Relaxed structures from a DFT study of the C11b WSi2(110) / 2.8 O atoms per nm² / C11b WSi2(110) junction

They can include metastable forms and reference structures, such as a clean host or a free molecule. Learned potentials proposed many of the starting structures, and made any amorphous part.

The stack (2 O, 78 Si and 39 W atoms), relaxed in r2SCAN under constraints:
119
Lattice="9.0292 0 0 4.4599 7.8509 0 0 0 34" pbc="T T F"
Si 1.114 0.648 6.5
Si 5.629 0.648 6.5
W 3.372 1.963 6.5
W 7.887 1.963 6.5
Si 5.631 3.277 6.5
Si 10.145 3.277 6.5
Si 3.344 4.574 6.5
Si 7.858 4.574 6.5
W 5.602 5.888 6.5
W 10.117 5.888 6.5
Si 7.861 7.203 6.5
Si 12.375 7.203 6.5
W 0 0 8.771
W 4.515 0 8.771
Si 2.258 1.314 8.771
Si 6.773 1.314 8.771
Si 4.486 2.611 8.771
Si 9.001 2.611 8.771
W 2.23 3.925 8.771
W 6.745 3.925 8.771
Si 4.488 5.24 8.771
Si 9.003 5.24 8.771
Si 6.716 6.536 8.771
Si 11.231 6.536 8.771
Si 1.127 0.649 11.034
Si 5.638 0.649 11.031
W 3.375 1.956 11.009
W 7.885 1.963 11.029
W 5.597 5.882 11.012
W 10.11 5.886 11.02
Si 12.368 7.184 11.032
Si 5.622 3.28 11.053
Si 10.146 3.281 11.061
Si 3.36 4.577 11.053
Si 7.869 4.58 11.072
Si 7.848 7.186 11.053
W 4.524 0.005 13.237
W 2.243 3.914 13.243
W 9.007 0.027 13.252
Si 2.258 1.288 13.309
Si 6.75 1.301 13.284
Si 4.5 2.606 13.328
Si 9.048 2.635 13.338
W 6.765 3.889 13.259
Si 11.265 6.494 13.306
Si 8.958 5.224 13.431
Si 4.474 5.257 13.421
Si 6.692 6.512 13.401
O 6.592 6.603 15.281
Si 1.211 0.406 15.515
Si 5.69 0.738 15.526
W 3.4 1.902 15.535
W 7.896 1.983 15.535
Si 10.199 3.359 15.536
O 6.687 3.727 15.545
Si 4.945 3.898 15.52
W 10.228 5.935 15.534
Si 8.154 7.18 15.55
Si 12.373 7.258 15.528
Si 4.513 5.239 17.597
Si 8.988 5.18 17.617
Si 4.512 2.592 17.744
Si 9.068 2.607 17.733
Si 2.272 1.28 17.753
Si 6.767 1.274 17.783
W 2.26 3.891 17.835
W 6.782 3.875 17.82
Si 11.289 6.461 17.759
W 4.482 7.835 17.796
W 8.975 7.82 17.819
Si 6.731 6.489 17.896
Si 5.659 0.62 20.045
W 7.913 1.931 20.038
Si 5.645 3.252 20.024
Si 10.176 3.256 20.011
Si 7.902 4.549 20.013
Si 3.385 4.55 20.02
Si 12.396 7.157 20.036
Si 1.151 0.626 20.05
W 3.404 1.928 20.072
W 5.624 5.858 20.084
W 10.138 5.864 20.057
Si 7.885 7.166 20.054
Si 2.281 1.287 22.312
Si 6.797 1.285 22.304
Si 4.518 2.587 22.308
Si 9.033 2.588 22.301
W 2.257 3.897 22.32
W 6.775 3.894 22.322
Si 4.508 5.207 22.323
Si 9.027 5.207 22.308
Si 6.747 6.507 22.31
Si 11.259 6.508 22.3
W 4.484 7.826 22.326
W 9.002 7.823 22.327
Si 1.14 0.62 24.581
Si 5.655 0.62 24.581
W 3.399 1.934 24.581
W 7.913 1.934 24.581
Si 5.657 3.249 24.581
Si 10.172 3.249 24.581
Si 3.37 4.545 24.581
Si 7.885 4.545 24.581
W 5.628 5.86 24.581
W 10.143 5.86 24.581
Si 7.887 7.174 24.581
Si 12.401 7.174 24.581
Si 2.285 1.286 26.852
Si 6.799 1.286 26.852
Si 4.512 2.583 26.852
Si 9.027 2.583 26.852
W 2.256 3.897 26.852
W 6.771 3.897 26.852
Si 4.515 5.212 26.852
Si 9.029 5.212 26.852
Si 6.742 6.508 26.852
Si 11.257 6.508 26.852
W 4.486 7.823 26.852
W 9.001 7.823 26.852

The stack (2 O, 78 Si and 39 W atoms), relaxed in r2SCAN under constraints:
119
Lattice="9.0292 0 0 4.4599 7.8509 0 0 0 34" pbc="T T F"
Si 1.114 0.648 6.5
Si 5.629 0.648 6.5
W 3.372 1.963 6.5
W 7.887 1.963 6.5
Si 5.631 3.277 6.5
Si 10.145 3.277 6.5
Si 3.344 4.574 6.5
Si 7.858 4.574 6.5
W 5.602 5.888 6.5
W 10.117 5.888 6.5
Si 7.861 7.203 6.5
Si 12.375 7.203 6.5
W 0 0 8.771
W 4.515 0 8.771
Si 2.258 1.314 8.771
Si 6.773 1.314 8.771
Si 4.486 2.611 8.771
Si 9.001 2.611 8.771
W 2.23 3.925 8.771
W 6.745 3.925 8.771
Si 4.488 5.24 8.771
Si 9.003 5.24 8.771
Si 6.716 6.536 8.771
Si 11.231 6.536 8.771
Si 1.118 0.65 11.044
W 3.371 1.966 11.024
W 7.884 1.962 11.029
Si 10.141 3.275 11.046
Si 3.351 4.579 11.045
Si 7.864 4.576 11.04
W 5.6 5.886 11.018
W 10.121 5.886 11.023
Si 5.64 0.655 11.054
Si 5.623 3.268 11.051
Si 7.859 7.202 11.055
Si 12.366 7.201 11.054
W 9.025 0.001 13.272
Si 2.248 1.305 13.32
Si 4.504 2.582 13.338
Si 8.998 2.606 13.309
W 2.233 3.921 13.277
W 6.744 3.921 13.27
Si 4.49 5.242 13.334
Si 8.993 5.238 13.303
Si 6.73 6.537 13.3
Si 11.22 6.569 13.346
W 8.95 7.833 13.255
Si 6.732 1.285 13.443
W 3.309 2.048 15.546
W 10.177 5.807 15.517
W 5.613 5.908 15.51
Si 1.141 0.595 15.601
W 7.944 2.006 15.567
Si 5.663 3.165 15.565
Si 10.14 3.281 15.571
Si 3.386 4.621 15.578
Si 7.83 4.601 15.551
Si 7.901 7.332 15.587
Si 12.263 7.31 15.58
O 8.849 6.849 16.937
Si 2.251 1.289 17.731
W 8.975 0.094 17.85
Si 6.716 1.36 17.781
Si 4.534 2.652 17.757
Si 8.993 2.665 17.815
W 6.772 3.939 17.831
W 11.256 3.961 17.845
Si 4.612 5.344 17.81
Si 8.94 5.358 17.84
Si 11.337 6.525 17.826
O 3.345 0.352 18.669
Si 5.653 0.708 19.993
Si 7.816 4.669 20.036
Si 7.824 7.164 20.028
Si 1.057 0.703 20.099
W 3.368 2.046 20.117
W 7.867 2.03 20.092
Si 5.61 3.338 20.052
Si 10.119 3.338 20.057
Si 3.356 4.623 20.059
W 10.102 5.944 20.099
Si 12.357 7.257 20.09
W 5.571 5.946 20.168
W 4.484 0.064 22.343
Si 2.232 1.373 22.338
Si 6.735 1.379 22.318
Si 4.472 2.677 22.328
Si 8.977 2.684 22.339
Si 4.463 5.303 22.336
Si 8.967 5.306 22.331
Si 11.209 6.61 22.344
W 8.997 0.074 22.375
W 6.727 3.986 22.367
W 11.231 3.992 22.351
Si 6.691 6.613 22.36
Si 1.089 0.717 24.612
Si 5.604 0.717 24.612
W 3.348 2.032 24.612
W 7.862 2.032 24.612
Si 5.606 3.346 24.612
Si 10.121 3.346 24.612
Si 3.319 4.643 24.612
Si 7.834 4.643 24.612
W 5.578 5.957 24.612
W 10.092 5.957 24.612
Si 7.836 7.272 24.612
Si 12.351 7.272 24.612
W 4.49 0.069 26.883
W 9.005 0.069 26.883
Si 2.234 1.384 26.883
Si 6.748 1.384 26.883
Si 4.462 2.68 26.883
Si 8.976 2.68 26.883
W 6.72 3.995 26.883
W 11.235 3.995 26.883
Si 4.464 5.309 26.883
Si 8.978 5.309 26.883
Si 6.692 6.606 26.883
Si 11.206 6.606 26.883

The stack (2 O, 78 Si and 39 W atoms), relaxed in r2SCAN under constraints:
119
Lattice="9.0292 0 0 4.4599 7.8509 0 0 0 34" pbc="T T F"
Si 1.114 0.648 6.5
Si 5.629 0.648 6.5
W 3.372 1.963 6.5
W 7.887 1.963 6.5
Si 5.631 3.277 6.5
Si 10.145 3.277 6.5
Si 3.344 4.574 6.5
Si 7.858 4.574 6.5
W 5.602 5.888 6.5
W 10.117 5.888 6.5
Si 7.861 7.203 6.5
Si 12.375 7.203 6.5
W 0 0 8.771
W 4.515 0 8.771
Si 2.258 1.314 8.771
Si 6.773 1.314 8.771
Si 4.486 2.611 8.771
Si 9.001 2.611 8.771
W 2.23 3.925 8.771
W 6.745 3.925 8.771
Si 4.488 5.24 8.771
Si 9.003 5.24 8.771
Si 6.716 6.536 8.771
Si 11.231 6.536 8.771
Si 1.12 0.651 11.047
Si 5.636 0.652 11.043
W 3.376 1.962 11.029
W 7.892 1.958 11.022
Si 5.63 3.273 11.039
Si 10.143 3.273 11.044
W 5.601 5.891 11.021
W 10.117 5.887 11.026
Si 7.858 7.199 11.043
Si 3.349 4.574 11.05
Si 7.863 4.571 11.055
Si 12.37 7.198 11.05
Si 2.253 1.314 13.327
Si 6.764 1.316 13.33
Si 4.504 2.616 13.32
Si 9.014 2.619 13.328
W 6.75 3.926 13.269
W 11.258 3.927 13.287
Si 4.486 5.22 13.322
Si 8.995 5.223 13.335
Si 6.726 6.53 13.304
Si 11.231 6.531 13.313
W 4.459 7.844 13.296
W 8.982 7.844 13.279
W 3.355 1.935 15.486
W 7.922 1.912 15.506
W 5.588 5.906 15.546
W 10.101 5.884 15.542
Si 1.154 0.665 15.597
Si 5.623 0.693 15.617
Si 3.389 4.499 15.598
Si 7.832 4.541 15.623
Si 7.853 7.192 15.565
Si 12.338 7.169 15.565
Si 10.109 3.24 15.688
Si 5.622 3.288 15.79
O 5.736 3.193 17.52
Si 2.293 1.381 17.803
O 7.875 1.749 17.77
W 2.254 3.966 17.813
Si 9.036 5.098 17.803
Si 4.458 5.271 17.814
Si 6.763 6.387 17.804
Si 11.223 6.539 17.805
W 8.972 7.739 17.823
W 4.465 7.831 17.805
Si 6.197 1.689 17.989
Si 10.105 3.239 19.928
Si 7.81 4.531 19.935
Si 1.139 0.663 20.018
Si 3.369 4.508 20.014
Si 12.341 7.164 20.048
Si 5.606 0.615 20.073
W 3.373 1.936 20.124
W 7.873 1.934 20.085
Si 5.61 3.302 20.125
W 5.585 5.886 20.079
W 10.094 5.876 20.09
Si 7.837 7.178 20.06
Si 2.238 1.306 22.293
Si 6.748 1.299 22.322
Si 4.476 2.599 22.337
Si 8.993 2.608 22.296
W 11.241 3.913 22.336
Si 4.462 5.221 22.318
Si 8.977 5.208 22.286
Si 6.711 6.523 22.325
Si 11.217 6.518 22.317
W 13.465 7.842 22.316
W 6.73 3.906 22.353
W 8.959 7.829 22.356
Si 1.098 0.635 24.591
Si 5.613 0.635 24.591
W 3.357 1.949 24.591
W 7.871 1.949 24.591
Si 5.615 3.264 24.591
Si 10.13 3.264 24.591
Si 3.328 4.56 24.591
Si 7.843 4.56 24.591
W 5.587 5.875 24.591
W 10.101 5.875 24.591
Si 7.845 7.189 24.591
Si 12.36 7.189 24.591
Si 2.243 1.301 26.862
Si 6.758 1.301 26.862
Si 4.471 2.598 26.862
Si 8.985 2.598 26.862
W 6.729 3.912 26.862
W 11.244 3.912 26.862
Si 4.473 5.226 26.862
Si 8.987 5.226 26.862
Si 6.701 6.523 26.862
Si 11.215 6.523 26.862
W 8.959 7.837 26.862
W 13.474 7.837 26.862

The stack (2 O, 78 Si and 39 W atoms), relaxed in r2SCAN under constraints:
119
Lattice="9.0292 0 0 4.4599 7.8509 0 0 0 34" pbc="T T F"
Si 1.114 0.648 6.5
Si 5.629 0.648 6.5
W 3.372 1.963 6.5
W 7.887 1.963 6.5
Si 5.631 3.277 6.5
Si 10.145 3.277 6.5
Si 3.344 4.574 6.5
Si 7.858 4.574 6.5
W 5.602 5.888 6.5
W 10.117 5.888 6.5
Si 7.861 7.203 6.5
Si 12.375 7.203 6.5
W 0 0 8.771
W 4.515 0 8.771
Si 2.258 1.314 8.771
Si 6.773 1.314 8.771
Si 4.486 2.611 8.771
Si 9.001 2.611 8.771
W 2.23 3.925 8.771
W 6.745 3.925 8.771
Si 4.488 5.24 8.771
Si 9.003 5.24 8.771
Si 6.716 6.536 8.771
Si 11.231 6.536 8.771
Si 1.129 0.652 11.033
W 3.376 1.97 11.016
W 7.887 1.972 10.968
Si 10.143 3.274 11.038
Si 7.862 4.575 11.045
W 5.606 5.876 11.019
W 10.121 5.884 11.027
Si 5.649 0.657 11.074
Si 5.624 3.261 11.076
Si 3.355 4.58 11.067
Si 7.861 7.202 11.066
Si 12.352 7.198 11.05
W 0.035 0.002 13.17
Si 8.942 2.57 13.21
W 8.949 7.836 13.236
W 2.222 3.909 13.282
W 6.734 3.921 13.287
Si 8.984 5.218 13.325
Si 6.723 6.555 13.333
Si 2.236 1.306 13.361
Si 4.542 2.566 13.38
Si 4.469 5.268 13.378
Si 11.247 6.61 13.439
Si 6.838 1.262 13.622
O 6.663 1.283 15.385
W 10.036 5.783 15.536
Si 0.926 0.658 15.58
W 3.363 2.003 15.576
Si 5.884 2.925 15.609
Si 10.355 3.36 15.56
Si 3.377 4.706 15.632
Si 7.728 4.674 15.589
W 5.615 5.948 15.572
Si 7.906 7.282 15.573
O 9.063 2.293 15.787
Si 11.386 7.661 16.389
Si 8.931 2.56 17.658
Si 2.223 1.302 17.831
Si 4.513 2.613 17.771
Si 4.417 5.313 17.806
Si 6.72 6.562 17.819
W 4.504 0.032 17.879
W 2.236 3.865 17.874
W 6.742 3.939 17.884
Si 9.077 5.256 17.856
W 0.019 0.008 17.958
Si 6.758 1.375 18.108
Si 5.615 0.596 20.134
Si 1.106 0.652 20.134
Si 5.597 3.278 20.122
Si 10.123 3.261 20.098
Si 3.316 4.597 20.063
Si 7.869 4.569 20.104
W 5.602 5.872 20.148
Si 7.853 7.195 20.083
Si 12.327 7.159 20.059
W 3.362 1.958 20.151
W 7.866 1.965 20.217
W 10.087 5.862 20.198
Si 2.246 1.306 22.384
Si 6.758 1.3 22.393
Si 4.478 2.61 22.395
Si 9.004 2.61 22.42
W 6.729 3.92 22.422
W 11.25 3.914 22.414
Si 4.469 5.232 22.374
Si 8.988 5.231 22.38
Si 6.711 6.533 22.383
Si 11.231 6.531 22.396
W 8.959 7.846 22.42
W 13.48 7.839 22.416
Si 1.104 0.642 24.668
Si 5.619 0.642 24.668
W 3.363 1.956 24.668
W 7.877 1.956 24.668
Si 5.621 3.271 24.668
Si 10.136 3.271 24.668
Si 3.334 4.567 24.668
Si 7.849 4.567 24.668
W 5.593 5.882 24.668
W 10.107 5.882 24.668
Si 7.851 7.196 24.668
Si 12.366 7.196 24.668
Si 2.249 1.308 26.939
Si 6.764 1.308 26.939
Si 4.477 2.605 26.939
Si 8.991 2.605 26.939
W 6.735 3.919 26.939
W 11.25 3.919 26.939
Si 4.479 5.233 26.939
Si 8.993 5.233 26.939
Si 6.707 6.53 26.939
Si 11.221 6.53 26.939
W 8.965 7.845 26.939
W 13.48 7.845 26.939

The stack (2 O, 80 Si and 40 W atoms), relaxed in r2SCAN under constraints:
122
Lattice="9.0292 0 0 4.4599 7.8509 0 0 0 34" pbc="T T F"
Si 1.114 0.648 6.5
Si 5.629 0.648 6.5
W 3.372 1.963 6.5
W 7.887 1.963 6.5
Si 5.631 3.277 6.5
Si 10.145 3.277 6.5
Si 3.344 4.574 6.5
Si 7.858 4.574 6.5
W 5.602 5.888 6.5
W 10.117 5.888 6.5
Si 7.861 7.203 6.5
Si 12.375 7.203 6.5
W 0 0 8.771
W 4.515 0 8.771
Si 2.258 1.314 8.771
Si 6.773 1.314 8.771
Si 4.486 2.611 8.771
Si 9.001 2.611 8.771
W 2.23 3.925 8.771
W 6.745 3.925 8.771
Si 4.488 5.24 8.771
Si 9.003 5.24 8.771
Si 6.716 6.536 8.771
Si 11.231 6.536 8.771
Si 1.109 0.649 11.03
Si 5.629 0.647 11.036
W 3.372 1.961 11.042
W 7.888 1.963 11.043
Si 5.632 3.279 11.032
Si 10.145 3.279 11.041
Si 3.342 4.577 11.038
Si 7.867 4.576 11.031
W 5.604 5.888 11.04
W 10.114 5.895 11.044
Si 7.864 7.204 11.031
Si 12.371 7.2 11.037
W 4.528 0.009 13.339
Si 2.23 1.317 13.29
Si 6.783 1.328 13.301
Si 4.497 2.615 13.289
Si 8.998 2.61 13.316
W 6.767 3.931 13.307
W 11.255 3.948 13.308
Si 4.481 5.233 13.309
Si 9.01 5.242 13.335
Si 6.705 6.533 13.272
Si 11.232 6.536 13.331
W 13.478 7.842 13.311
W 3.262 2.014 15.444
Si 5.667 3.323 15.518
Si 7.765 7.166 15.47
Si 1.116 0.632 15.573
Si 5.767 0.582 15.558
W 7.88 1.927 15.633
Si 10.141 3.252 15.596
Si 3.362 4.547 15.602
Si 7.89 4.568 15.637
W 5.597 5.848 15.561
W 10.119 5.884 15.638
Si 12.42 7.155 15.636
O 4.691 1.276 16.795
O 7.557 7.536 17.327
Si 2.201 1.254 17.844
Si 9.081 2.529 17.925
W 2.358 3.789 17.9
W 6.843 3.796 17.925
Si 4.541 5.113 17.87
Si 11.409 6.373 17.944
W 4.556 7.73 17.922
Si 4.653 2.56 18.029
Si 9.139 5.123 17.978
Si 6.655 6.261 17.973
Si 6.993 1.15 18.055
W 9.348 7.599 18.204
Si 1.301 0.488 20.202
W 3.539 1.805 20.177
Si 10.323 3.117 20.23
Si 3.518 4.409 20.227
W 5.771 5.729 20.229
Si 12.559 7.044 20.25
Si 5.845 0.508 20.326
W 8.084 1.825 20.264
Si 5.819 3.114 20.269
Si 8.044 4.413 20.261
W 10.328 5.688 20.288
Si 8.055 7.02 20.258
Si 2.441 1.147 22.513
Si 6.967 1.153 22.543
Si 4.665 2.448 22.519
Si 9.197 2.452 22.528
W 2.426 3.749 22.518
W 6.926 3.766 22.514
Si 4.667 5.076 22.526
Si 9.192 5.074 22.523
Si 6.901 6.375 22.518
Si 11.423 6.37 22.525
W 4.649 7.69 22.511
W 9.155 7.695 22.519
Si 1.301 0.485 24.787
Si 5.816 0.485 24.787
W 3.559 1.8 24.787
W 8.074 1.8 24.787
Si 5.818 3.114 24.787
Si 10.332 3.114 24.787
Si 3.531 4.411 24.787
Si 8.046 4.411 24.787
W 5.789 5.725 24.787
W 10.304 5.725 24.787
Si 8.048 7.04 24.787
Si 12.562 7.04 24.787
Si 2.445 1.152 27.058
Si 6.96 1.152 27.058
Si 4.673 2.448 27.058
Si 9.188 2.448 27.058
W 2.417 3.763 27.058
W 6.932 3.763 27.058
Si 4.675 5.077 27.058
Si 9.19 5.077 27.058
Si 6.903 6.374 27.058
Si 11.418 6.374 27.058
W 4.647 7.688 27.058
W 9.162 7.688 27.058

One of the parted halves (1 O, 46 Si and 23 W atoms), relaxed in r2SCAN with the first 24 atoms held:
70
Lattice="9.0292 0 0 4.4599 7.8509 0 0 0 34" pbc="T T F"
Si 1.114 0.648 6.5
Si 5.629 0.648 6.5
W 3.372 1.963 6.5
W 7.887 1.963 6.5
Si 5.631 3.277 6.5
Si 10.145 3.277 6.5
Si 3.344 4.574 6.5
Si 7.858 4.574 6.5
W 5.602 5.888 6.5
W 10.117 5.888 6.5
Si 7.861 7.203 6.5
Si 12.375 7.203 6.5
W 0 0 8.771
W 4.515 0 8.771
Si 2.258 1.314 8.771
Si 6.773 1.314 8.771
Si 4.486 2.611 8.771
Si 9.001 2.611 8.771
W 2.23 3.925 8.771
W 6.745 3.925 8.771
Si 4.488 5.24 8.771
Si 9.003 5.24 8.771
Si 6.716 6.536 8.771
Si 11.231 6.536 8.771
Si 1.115 0.65 11.041
Si 5.631 0.651 11.041
W 3.37 1.967 11.027
W 7.885 1.963 11.034
Si 5.625 3.277 11.042
Si 10.142 3.278 11.046
Si 7.863 4.579 11.04
W 5.601 5.891 11.031
W 10.119 5.888 11.031
Si 7.857 7.201 11.046
Si 12.371 7.2 11.045
Si 3.35 4.579 11.052
W 9.023 0.003 13.299
Si 2.249 1.304 13.305
Si 6.748 1.301 13.334
Si 4.495 2.61 13.314
Si 9.001 2.614 13.299
W 2.234 3.923 13.301
W 6.744 3.922 13.281
Si 4.488 5.24 13.346
Si 8.996 5.237 13.332
Si 6.723 6.54 13.316
Si 11.232 6.541 13.318
W 8.967 7.849 13.28
W 3.378 1.95 15.534
W 7.868 1.959 15.524
W 5.591 5.895 15.548
W 10.096 5.874 15.531
Si 1.151 0.619 15.596
Si 5.618 3.266 15.568
Si 10.124 3.253 15.572
Si 3.338 4.626 15.641
Si 7.85 4.613 15.614
Si 7.878 7.2 15.591
Si 12.341 7.209 15.629
Si 5.612 0.589 15.712
W 6.813 3.822 17.705
W 2.236 3.863 17.692
W 0.02 0.006 17.77
Si 6.896 1.306 17.832
Si 2.174 1.386 17.802
Si 4.449 2.562 17.787
Si 9.018 2.569 17.832
Si 9.012 5.072 17.811
Si 4.662 5.064 17.861
O 4.302 6.322 18.909

One of the parted halves (1 O, 32 Si and 16 W atoms), relaxed in r2SCAN with the first 24 atoms held:
49
Lattice="9.0292 0 0 4.4599 7.8509 0 0 0 34" pbc="T T F"
Si 1.149 0.619 24.58
Si 5.664 0.619 24.58
W 3.407 1.934 24.58
W 7.922 1.934 24.58
Si 5.666 3.248 24.58
Si 10.18 3.248 24.58
Si 3.379 4.545 24.58
Si 7.894 4.545 24.58
W 5.637 5.859 24.58
W 10.152 5.859 24.58
Si 7.896 7.174 24.58
Si 12.41 7.174 24.58
Si 2.293 1.285 26.851
Si 6.808 1.285 26.851
Si 4.521 2.582 26.851
Si 9.036 2.582 26.851
W 2.265 3.896 26.851
W 6.78 3.896 26.851
Si 4.523 5.211 26.851
Si 9.038 5.211 26.851
Si 6.751 6.507 26.851
Si 11.266 6.507 26.851
W 4.495 7.822 26.851
W 9.01 7.822 26.851
O 9.349 7.24 18.878
Si 5.553 0.782 19.883
Si 7.809 7.349 19.881
Si 1.08 0.65 19.991
Si 5.673 3.324 19.991
Si 10.166 3.286 20.048
Si 7.879 4.506 20.006
Si 3.353 4.576 20.048
Si 12.452 7.165 20.007
W 10.178 5.813 20.143
W 7.869 1.922 20.158
W 3.352 2.028 20.198
W 5.674 5.899 20.159
Si 2.282 1.275 22.306
Si 6.798 1.274 22.296
Si 4.536 2.587 22.306
Si 9.035 2.582 22.289
W 6.781 3.901 22.34
Si 4.524 5.212 22.29
Si 9.038 5.196 22.285
Si 6.767 6.511 22.295
Si 11.278 6.5 22.285
W 4.49 7.823 22.34
W 9.016 7.811 22.294
W 2.271 3.886 22.367

One of the parted halves (2 O, 39 Si and 19 W atoms), relaxed in r2SCAN with the first 24 atoms held:
60
Lattice="9.0292 0 0 4.4599 7.8509 0 0 0 34" pbc="T T F"
Si 1.149 0.619 24.58
Si 5.664 0.619 24.58
W 3.407 1.934 24.58
W 7.922 1.934 24.58
Si 5.666 3.248 24.58
Si 10.18 3.248 24.58
Si 3.379 4.545 24.58
Si 7.894 4.545 24.58
W 5.637 5.859 24.58
W 10.152 5.859 24.58
Si 7.896 7.174 24.58
Si 12.41 7.174 24.58
Si 2.293 1.285 26.851
Si 6.808 1.285 26.851
Si 4.521 2.582 26.851
Si 9.036 2.582 26.851
W 2.265 3.896 26.851
W 6.78 3.896 26.851
Si 4.523 5.211 26.851
Si 9.038 5.211 26.851
Si 6.751 6.507 26.851
Si 11.266 6.507 26.851
W 4.495 7.822 26.851
W 9.01 7.822 26.851
O 3.514 2.245 16.658
O 1.828 0.112 16.913
Si 2.419 1.402 17.705
Si 9.079 5.155 17.726
Si 6.908 1.332 17.765
Si 9.07 2.631 17.794
Si 4.656 5.226 17.792
Si 4.67 2.606 17.875
W 2.289 3.943 17.922
W 6.849 3.878 17.9
Si 11.411 6.423 17.876
W 4.532 7.835 17.856
Si 5.63 0.599 19.852
Si 1.157 0.596 20.001
W 3.411 1.904 20.016
Si 10.164 3.261 20.029
Si 3.399 4.557 20.031
Si 7.895 4.607 19.996
W 7.913 1.918 20.063
Si 5.688 3.261 20.088
W 5.62 5.848 20.118
W 10.135 5.886 20.081
Si 7.896 7.167 20.051
Si 12.4 7.172 20.069
Si 2.284 1.277 22.305
Si 6.788 1.271 22.281
Si 4.527 2.576 22.307
Si 9.036 2.585 22.307
W 2.263 3.892 22.311
W 6.786 3.888 22.332
Si 4.523 5.213 22.304
Si 9.026 5.21 22.309
Si 6.76 6.514 22.317
Si 11.263 6.52 22.309
W 4.492 7.83 22.329
W 8.996 7.827 22.337

One of the parted halves (2 O, 46 Si and 23 W atoms), relaxed in r2SCAN with the first 24 atoms held:
71
Lattice="9.0292 0 0 4.4599 7.8509 0 0 0 34" pbc="T T F"
Si 1.114 0.648 6.5
Si 5.629 0.648 6.5
W 3.372 1.963 6.5
W 7.887 1.963 6.5
Si 5.631 3.277 6.5
Si 10.145 3.277 6.5
Si 3.344 4.574 6.5
Si 7.858 4.574 6.5
W 5.602 5.888 6.5
W 10.117 5.888 6.5
Si 7.861 7.203 6.5
Si 12.375 7.203 6.5
W 0 0 8.771
W 4.515 0 8.771
Si 2.258 1.314 8.771
Si 6.773 1.314 8.771
Si 4.486 2.611 8.771
Si 9.001 2.611 8.771
W 2.23 3.925 8.771
W 6.745 3.925 8.771
Si 4.488 5.24 8.771
Si 9.003 5.24 8.771
Si 6.716 6.536 8.771
Si 11.231 6.536 8.771
Si 1.117 0.649 11.035
Si 5.638 0.653 11.042
W 3.37 1.968 11.025
W 7.883 1.961 11.042
Si 5.625 3.27 11.046
Si 10.139 3.274 11.047
Si 3.349 4.577 11.046
Si 7.862 4.576 11.037
W 5.6 5.884 11.026
W 10.12 5.883 11.028
Si 12.367 7.199 11.049
Si 7.858 7.201 11.054
W 0.003 0 13.282
Si 2.246 1.305 13.293
Si 4.509 2.574 13.328
Si 8.997 2.605 13.322
W 6.748 3.923 13.29
W 11.257 3.931 13.291
Si 4.487 5.236 13.32
Si 8.996 5.239 13.307
Si 6.729 6.544 13.315
Si 11.214 6.568 13.34
W 8.956 7.837 13.251
Si 6.741 1.298 13.421
W 3.338 1.971 15.518
Si 5.611 3.204 15.532
W 5.587 5.865 15.514
Si 7.926 7.247 15.542
Si 12.317 7.296 15.531
Si 1.17 0.604 15.598
W 7.935 1.999 15.603
Si 10.144 3.259 15.561
Si 3.371 4.587 15.572
Si 7.827 4.602 15.561
W 10.106 5.847 15.608
Si 4.421 2.699 17.735
W 6.74 3.838 17.729
W 2.274 3.907 17.707
Si 11.425 6.516 17.701
W 4.526 7.825 17.721
Si 2.371 1.286 17.832
Si 4.591 5.26 17.846
Si 9.235 2.569 17.865
Si 9.206 5.415 17.879
Si 7.211 1.475 18.107
O 7.762 5.303 18.604
O 10.465 5.819 18.974

One of the parted halves (32 Si and 16 W atoms), relaxed in r2SCAN with the first 24 atoms held:
48
Lattice="9.0292 0 0 4.4599 7.8509 0 0 0 34" pbc="T T F"
Si 1.149 0.619 24.58
Si 5.664 0.619 24.58
W 3.407 1.934 24.58
W 7.922 1.934 24.58
Si 5.666 3.248 24.58
Si 10.18 3.248 24.58
Si 3.379 4.545 24.58
Si 7.894 4.545 24.58
W 5.637 5.859 24.58
W 10.152 5.859 24.58
Si 7.896 7.174 24.58
Si 12.41 7.174 24.58
Si 2.293 1.285 26.851
Si 6.808 1.285 26.851
Si 4.521 2.582 26.851
Si 9.036 2.582 26.851
W 2.265 3.896 26.851
W 6.78 3.896 26.851
Si 4.523 5.211 26.851
Si 9.038 5.211 26.851
Si 6.751 6.507 26.851
Si 11.266 6.507 26.851
W 4.495 7.822 26.851
W 9.01 7.822 26.851
Si 1.119 0.604 19.997
Si 5.635 0.604 19.998
Si 5.691 3.265 19.997
Si 10.207 3.265 19.998
Si 3.35 4.53 19.998
Si 7.864 4.53 19.998
Si 7.922 7.191 19.998
Si 12.436 7.191 19.998
W 3.405 1.935 20.166
W 7.92 1.935 20.166
W 5.635 5.861 20.166
W 10.15 5.86 20.166
Si 2.288 1.284 22.291
Si 6.802 1.284 22.291
Si 4.525 2.586 22.291
Si 9.039 2.586 22.291
W 2.264 3.897 22.339
W 6.778 3.898 22.338
Si 4.517 5.209 22.291
Si 9.032 5.209 22.291
Si 6.755 6.511 22.291
Si 11.269 6.511 22.291
W 4.494 7.823 22.338
W 9.008 7.823 22.339
